Relaxed structures from a DFT study of gaseous TeMe(NCO); name: (isocyanato)(methyl)tellurium

They can include metastable forms and fragments. An ion may have rearranged or come apart. Learned potentials proposed many of the starting structures.

The neutral form of TeMe(NCO) (2 C, 3 H, 1 N, 1 O and 1 Te atoms, singlet), relaxed in ωB97X-D3(BJ):
8
pbc="F F F"
Te 0.814 -1.007 -0.28
C 0.074 0.475 -1.589
H -1.01 0.406 -1.639
H 0.504 0.275 -2.572
H 0.388 1.457 -1.241
O -0.326 -0.795 3.589
C -0.238 -0.559 2.447
N -0.206 -0.252 1.283

The cation of TeMe(NCO) (2 C, 3 H, 1 N, 1 O and 1 Te atoms, charge +1, doublet), relaxed in ωB97X-D3(BJ):
8
pbc="F F F"
Te 0.447 -1.143 -0.288
C 0.137 0.466 -1.586
H -0.923 0.719 -1.554
H 0.437 0.151 -2.586
H 0.748 1.298 -1.236
O -0.396 -0.782 3.549
C -0.273 -0.535 2.438
N -0.177 -0.174 1.263

The anion of TeMe(NCO) (2 C, 3 H, 1 N, 1 O and 1 Te atoms, charge -1, doublet), relaxed in ωB97X-D3(BJ):
8
pbc="F F F"
Te 1.014 -1.239 -0.403
C 0.184 0.323 -1.591
H -0.9 0.246 -1.555
H 0.542 0.222 -2.618
H 0.493 1.278 -1.172
O -0.405 -0.667 3.583
C -0.442 -0.278 2.441
N -0.486 0.114 1.315
